Relaxed point defects in Si5As6O25 (R-3)

Each is one defect in a periodic cell, named by the atoms that it adds and removes. Nearby atoms may have rearranged, and its site needn't be the most stable one. Unless it was free, the lattice is the bulk crystal's, which may come from another functional.

One O vacancy (As18O74Si15), relaxed in LDA:
107
Lattice="-3.9904 -2.3038 -8.3619 11.9711 6.9115 0 15.9614 -4.6077 8.3619" pbc="T T T"
Si -3.898 -2.249 -8.294
O 8.192 3.148 -7.398
O 4.96 1.148 -6.384
As 1.831 -2.146 -6.025
As 5.216 -0.501 -5.992
As 8.964 2.673 -6.007
O 1.051 -0.709 -5.636
O 6.769 -0.705 -5.462
O 8.004 1.422 -5.498
O 3.985 -0.832 -4.874
O 6.758 3.855 -4.871
O 9.329 3.863 -4.867
O 2.692 -2.989 -4.848
Si 8.011 0.019 -4.5
Si 0.24 0.086 -4.376
O 4.029 2.291 -4.157
O 12.024 2.285 -4.202
Si 4.025 -2.308 -3.852
O -0.032 -1.45 -3.63
O 8.023 -1.436 -3.458
O 1.499 0.711 -3.452
O 9.285 0.745 -3.473
O 14.72 0.712 -3.465
O 6.761 0.764 -3.454
O 4.04 -3.737 -2.884
O 5.253 -1.587 -2.873
O 8.08 3.233 -2.855
O 2.825 -1.624 -2.807
O 10.774 -1.597 -2.843
Si 7.988 -4.613 -2.587
Si 4.077 2.339 -2.56
Si 12.011 2.316 -2.602
As 10.804 5.172 -2.374
As 6.808 -1.773 -2.339
As 10.166 -0.142 -2.338
As 15.054 1.934 -2.349
As 7.113 1.993 -2.348
As 2.336 -0.153 -2.244
O 9.487 -4.412 -1.974
O 11.454 0.93 -1.959
O 13.494 2.548 -1.98
O 5.557 2.622 -1.969
O 11.09 3.519 -2.021
O 7.087 -3.42 -1.946
O 3.619 0.915 -1.894
O 19.412 0.911 -1.944
O 6.817 -0.851 -0.956
O 14.791 -0.887 -0.954
O 17.322 -0.599 -0.956
O 10.909 6.075 -0.996
O 11.885 -5.407 -0.937
O 1.441 -0.566 -0.928
O 9.363 -0.566 -0.946
O 7.846 1.492 -0.942
O 15.807 1.464 -0.945
Si 8.005 0.022 0.007
Si 15.973 -0.013 0.004
O 22.594 0.565 0.928
O 13.195 -6.023 1.023
O 16.139 -1.507 0.959
O 8.143 -1.447 0.968
O 6.637 0.618 0.969
O 14.626 0.561 0.973
O 17.165 0.841 0.973
O 9.18 0.892 0.982
O 10.494 -2.528 1.95
O 4.556 -0.925 1.934
O 16.938 3.418 1.937
O 12.904 -3.506 1.964
O 18.504 -2.532 1.993
O 12.504 -0.9 1.989
O 20.539 -0.871 2.009
O 14.506 4.351 1.953
As 8.943 -1.946 2.338
As 16.935 -1.94 2.346
As 17.205 1.773 2.347
As 13.803 0.144 2.356
As 21.867 0.184 2.368
As 13.45 -5.139 2.482
Si 11.999 -2.349 2.567
Si 19.999 -2.274 2.601
Si 15.991 4.581 2.559
O 16 -3.204 2.929
O 13.219 1.609 2.864
O 18.765 1.58 2.859
O 21.214 1.624 2.864
O 19.948 3.734 2.881
O 23.959 1.402 3.421
O 9.24 -0.71 3.452
O 14.717 -0.725 3.485
O 17.244 -0.728 3.473
O 15.989 1.468 3.48
Si 19.983 2.301 3.855
O 11.964 -2.304 4.181
Si 15.978 0.012 4.507
Si 23.985 0.045 4.482
O 14.855 -3.9 4.921
O 19.981 0.832 4.887
O 21.23 3.03 4.905
O 16.006 -1.413 5.491
O 17.209 0.712 5.497
O 22.75 0.687 5.527
O 25.207 0.777 5.488
As 18.766 0.512 6.015
As 22.127 2.135 6.022
As 15.063 -2.644 6.057
O 19.044 -1.14 6.408
